Relaxed structures: Sr2CaNAs

In Sr2CaNAs, every As atom was replaced by P, Sb or Bi. Each began in the structure of Sr2CaNAs, and the atoms and the lattice relaxed within its symmetry.

Sr2CaNAs (Imma), relaxed in r2SCAN (VASP):
{"group": "Imma", "cell": {"a": 7.18, "b": 9.469, "c": 7.274}, "sites": [["As", "4e", 0, 0.25, 0.4845], ["Ca", "4e", 0, 0.25, 0.0687], ["N", "4a", 0, 0, 0], ["Sr", "8g", 0.25, 0.0308, 0.75]]}

Sr2CaNAs (Imma), relaxed in BLYP+D3 (SIESTA):
{"group": "Imma", "cell": {"a": 7.253, "b": 9.472, "c": 7.246}, "sites": [["As", "4e", 0, 0.25, 0.4901], ["Ca", "4e", 0, 0.25, 0.0746], ["N", "4a", 0, 0, 0], ["Sr", "8g", 0.25, 0.0351, 0.75]]}

Sr2CaNP (Imma), unstable to distortion according to a learned potential, relaxed in r2SCAN (VASP):
{"group": "Imma", "cell": {"a": 7.129, "b": 9.381, "c": 7.206}, "sites": [["Ca", "4e", 0, 0.25, 0.0823], ["N", "4a", 0, 0, 0], ["P", "4e", 0, 0.25, 0.4864], ["Sr", "8g", 0.25, 0.0382, 0.75]]}

Sr2CaNP (Imma), unstable to distortion according to a learned potential, relaxed in BLYP+D3 (SIESTA):
{"group": "Imma", "cell": {"a": 7.208, "b": 9.385, "c": 7.181}, "sites": [["Ca", "4e", 0, 0.25, 0.0878], ["N", "4a", 0, 0, 0], ["P", "4e", 0, 0.25, 0.4915], ["Sr", "8g", 0.25, 0.0422, 0.75]]}

Sr2CaNSb (Imma), relaxed in r2SCAN (VASP):
{"group": "Imma", "cell": {"a": 7.343, "b": 9.787, "c": 7.343}, "sites": [["Ca", "4e", 0, 0.25, 0.0008], ["N", "4a", 0, 0, 0], ["Sb", "4e", 0, 0.25, 0.4997], ["Sr", "8g", 0.25, 0.0003, 0.75]]}

Sr2CaNSb (Imma), relaxed in BLYP+D3 (SIESTA):
{"group": "Imma", "cell": {"a": 7.344, "b": 9.723, "c": 7.391}, "sites": [["Ca", "4e", 0, 0.25, 0.0335], ["N", "4a", 0, 0, 0], ["Sb", "4e", 0, 0.25, 0.4884], ["Sr", "8g", 0.25, 0.0138, 0.75]]}

Sr2CaNBi (P4/mmm), relaxed in BLYP+D3 (SIESTA):
{"group": "P4/mmm", "cell": {"a": 5.236, "c": 4.915}, "sites": [["Bi", "1d", 0.5, 0.5, 0.5], ["Ca", "1b", 0, 0, 0.5], ["N", "1a", 0, 0, 0], ["Sr", "2f", 0, 0.5, 0]]}

Sr2CaNP (Imma), held on the lattice of Sr2CaNAs, relaxed in PBEsol (VASP):
{"group": "Imma", "cell": {"a": 7.119, "b": 9.375, "c": 7.219}, "sites": [["Ca", "4e", 0, 0.25, 0.0821], ["N", "4a", 0, 0, 0], ["P", "4e", 0, 0.25, 0.4857], ["Sr", "8g", 0.25, 0.0382, 0.75]]}

Sr2CaNP (Imma), held on the lattice of Sr2CaNAs, relaxed in r2SCAN (VASP):
{"group": "Imma", "cell": {"a": 7.181, "b": 9.466, "c": 7.276}, "sites": [["Ca", "4e", 0, 0.25, 0.0824], ["N", "4a", 0, 0, 0], ["P", "4e", 0, 0.25, 0.4859], ["Sr", "8g", 0.25, 0.0381, 0.75]]}

Sr2CaNP (Imma), held on the lattice of Sr2CaNAs, relaxed in BLYP+D3 (SIESTA):
{"group": "Imma", "cell": {"a": 7.257, "b": 9.468, "c": 7.246}, "sites": [["Ca", "4e", 0, 0.25, 0.0878], ["N", "4a", 0, 0, 0], ["P", "4e", 0, 0.25, 0.4916], ["Sr", "8g", 0.25, 0.0422, 0.75]]}
